Relaxed surfaces of TcGaO4 (I41md)

Miller indices refer to the conventional cell with roughly a = 6.5 Å, c = 6.0 Å. A slab's termination, or an adsorbate's site, needn't be the most stable one. Unless it was free, the lattice is the bulk crystal's, which may come from another functional.

A (100) slab (8 Ga, 32 O and 8 Tc atoms, net moment 16 μB), relaxed in r2SCAN:
48
Lattice="6.0475 0 0 0 6.425 0 0 0 26.6126" pbc="T T F"
O 1.35 0 7.069
O 4.516 0 7.283
Tc 0.024 0 8.146
O 2.972 1.964 8.314
O 5.974 1.993 8.271
O 5.974 4.432 8.271
O 2.972 4.461 8.314
Ga 3.013 0 8.568
Tc 1.482 3.212 8.595
Ga 4.454 3.212 8.619
O 1.412 0 9.64
O 4.561 0 9.741
O 1.457 3.212 10.445
O 4.49 3.212 10.472
Ga 1.437 0 11.595
Tc 4.547 0 11.64
O 2.992 1.264 11.667
O 5.992 1.269 11.692
O 2.992 5.161 11.667
O 5.992 5.156 11.692
Tc 3.026 3.212 11.771
Ga 5.963 3.212 11.773
O 1.478 3.212 12.987
O 4.458 3.212 13.014
O 1.434 0 13.598
O 4.502 0 13.626
Tc 0.002 0 14.842
Ga 2.939 0 14.84
O 2.968 1.943 14.92
O 6.016 1.949 14.945
O 2.968 4.482 14.92
O 6.016 4.476 14.945
Tc 1.524 3.212 14.973
Ga 4.461 3.212 15.017
O 1.466 0 16.14
O 4.481 0 16.168
O 1.537 3.212 16.872
O 4.436 3.212 16.972
Ga 1.431 0 17.993
Tc 4.506 0 18.018
Ga 6.036 3.212 18.045
O 2.951 1.22 18.341
O 5.996 1.249 18.298
O 2.951 5.205 18.341
O 5.996 5.176 18.298
Tc 3.048 3.212 18.466
O 1.492 3.212 19.33
O 4.374 3.212 19.544

A (110) slab (6 Ga, 24 O and 6 Tc atoms, net moment 12 μB), relaxed in r2SCAN:
36
Lattice="5.4574 0 0 -2.1067 5.0344 0 0 0 27.5905" pbc="T T F"
O 3.886 0.933 7.065
O 0.434 3.416 7.166
Tc 0.75 4.943 8.122
Ga -0.987 2.532 8.193
O -1.034 4.421 8.8
O 2.811 1.812 8.962
O 1.796 4.298 9.443
O 0.13 1.806 9.502
Ga 0.123 0.056 10.403
Tc 1.73 2.485 10.406
O 1.7 0.766 11.243
O 3.341 3.304 11.218
O 4.405 0.792 11.759
O 0.606 3.291 11.787
Ga 2.835 0.039 12.671
Tc -0.993 2.508 12.659
O 2.886 1.805 13.515
O -0.915 4.292 13.539
O 0.138 1.775 14.052
O 1.833 4.323 14.076
Ga 1.781 2.556 14.919
Tc -2.046 5.025 14.932
O 1.659 0.774 15.803
O 3.352 3.309 15.832
O 0.647 3.283 16.347
O 4.395 0.786 16.373
Ga -0.93 2.573 17.188
Tc 0.677 5.002 17.184
O 2.85 1.781 18.147
O -0.923 4.324 18.089
O 1.757 4.329 18.628
O 0.019 1.904 18.79
Ga 0.066 0.014 19.398
Tc 1.804 2.426 19.468
O 1.488 0.899 20.424
O 2.833 3.45 20.525

A (312) slab (14 Ga, 56 O and 14 Tc atoms, net moment 24 μB), relaxed in r2SCAN with the first 32 atoms held:
84
Lattice="5.4574 0 0 1.244 13.5625 0 0 0 25.6019" pbc="T T F"
O 0.564 1.228 10.952
O 3.892 7.985 10.971
Tc 2.109 2.352 11.142
Ga 1.094 5.786 11.102
Ga 5.498 9.177 11.102
Tc 4.406 12.524 11.142
O 3.708 3.536 11.281
O 1.621 10.34 11.256
O 0.98 3.857 11.636
O 4.349 10.665 11.616
O 4.945 5.795 12.302
O 2.862 12.597 12.279
O 2.24 6.141 12.639
O 5.567 12.897 12.657
Ga 0.472 0.527 12.789
Tc 4.838 3.874 12.828
Tc 3.784 7.265 12.828
Ga 2.77 10.699 12.789
O 2.052 1.69 12.943
O 5.384 8.449 12.967
O 4.781 2.015 13.302
O 2.655 8.769 13.323
O 3.293 3.947 13.966
O 1.163 10.708 13.988
O 0.541 4.247 14.344
O 3.915 11.053 14.325
Ga 3.201 2.049 14.475
Ga 2.148 5.439 14.475
Tc 1.055 8.787 14.515
Tc 5.46 12.177 14.515
O 3.727 6.603 14.629
O 1.602 13.361 14.653
O 4.954 6.307 6.02
O 1.306 1.818 6.672
O 4.352 11.033 6.822
O 1.173 4.695 7.086
Ga 5.34 12.384 7.391
Tc 5.589 6.387 7.547
O 1.487 11.479 7.684
O 4.236 0.514 7.771
Tc 1.108 3.058 7.765
O 1.616 7.383 7.766
Ga 4.424 9.663 7.971
O 4.367 7.78 8.116
O 5.031 2.812 8.848
O 2.827 9.549 8.937
O 5.179 5.454 9.133
O 2.339 3.033 9.171
O 5.626 9.911 9.323
Tc 2.707 7.632 9.412
Tc 1.751 11.092 9.434
Ga 4.776 0.945 9.492
Ga 3.807 4.283 9.579
O 3.24 12.1 9.707
O 2.552 5.675 9.801
O 6.012 12.543 9.944
O 1.122 7.612 10.526
O 3.244 0.877 10.579
O 3.097 0.118 15.027
O 1.038 6.914 15.111
O 1.557 2.007 15.707
O 5.016 8.844 15.825
O 4.237 2.366 15.992
Ga 3.84 10.31 16.024
Ga 4.859 6.961 16.123
Tc 0.372 3.449 16.248
O 2.299 9.2 16.249
Tc 1.62 0.137 16.307
O 5.374 11.461 16.312
O 2.003 4.641 16.442
O 4.797 5.119 16.807
O 2.869 11.752 16.815
O 3.37 7.011 17.39
Ga 4.345 1.382 17.595
Ga 1.192 11.648 17.582
O 1.294 13.517 17.627
O 2.707 0.618 17.767
Tc 3.154 5.2 17.754
O 5.566 2.776 17.982
Tc 1.964 8.585 18.045
O 0.796 7.32 18.087
O 0.972 10.095 18.498
O 3.12 8.751 19.241
O 3.309 4.813 19.353

A (310) slab (12 Ga, 48 O and 12 Tc atoms, net moment 24 μB), relaxed in r2SCAN with the first 32 atoms held:
72
Lattice="6.0475 0 0 -3.0238 10.1588 0 0 0 27.2181" pbc="T T F"
O -0.032 6.282 11.284
O 2.953 6.278 11.285
O 1.441 1.632 11.501
O 4.503 1.631 11.498
Tc 1.508 5.079 11.684
Ga 4.462 5.079 11.684
O -1.544 8.528 11.871
O 1.441 8.527 11.867
O -0.032 3.877 12.085
O 2.953 3.881 12.084
Tc -0.004 2.032 12.7
Ga 2.95 2.032 12.7
O -0.032 0.187 13.315
O 2.953 0.183 13.316
O -1.583 5.696 13.533
O 1.479 5.694 13.529
Tc -1.516 9.143 13.716
Ga 1.438 9.143 13.716
O 1.441 2.431 13.899
O 4.503 2.433 13.903
O -0.071 7.944 14.116
O 2.991 7.94 14.117
Ga -0.074 6.095 14.732
Tc 3.02 6.095 14.732
O -0.071 4.247 15.348
O 2.991 4.25 15.347
O -1.544 9.758 15.561
O 1.441 9.759 15.565
Ga 1.438 3.048 15.748
Tc 4.532 3.048 15.748
O -1.583 6.495 15.931
O 1.479 6.496 15.935
O 3.12 7.861 6.869
O -0.022 8.053 7.054
O 4.348 3.544 7.319
O 1.53 3.632 7.537
Ga 1.461 7.013 7.718
Tc -1.497 7.151 7.686
O -0.106 5.743 7.82
O 2.966 5.776 7.952
Tc 3.049 3.924 8.364
Ga -0.034 4.048 8.773
O -0.039 2.128 9.069
O 2.953 2.076 9.092
O -1.567 7.698 9.429
O 1.467 7.717 9.448
Tc 4.52 1.011 9.72
Ga 1.439 1.04 9.754
O 4.393 4.364 9.785
O 1.49 4.44 9.875
O 3.011 9.929 9.88
O -0.07 9.953 9.928
Tc -0.008 8.125 10.688
Ga 2.931 8.129 10.7
O -0.069 1.847 16.183
O 2.996 1.878 16.18
Ga 2.968 10.144 16.622
Tc 3.018 0.122 16.956
O 4.496 3.756 17.528
O 1.457 3.611 17.645
Ga -1.558 7.151 17.649
O -0.056 8.338 17.588
O 3.012 8.42 17.552
Tc 1.539 7.167 17.711
O 1.553 0.414 17.865
O 4.401 0.428 17.96
O -0.032 6.045 18.417
O 3.073 6.086 18.405
Ga 3.013 4.205 18.701
Tc 0.051 4.222 18.915
O 4.646 3.869 19.885
O 1.536 4.308 19.973
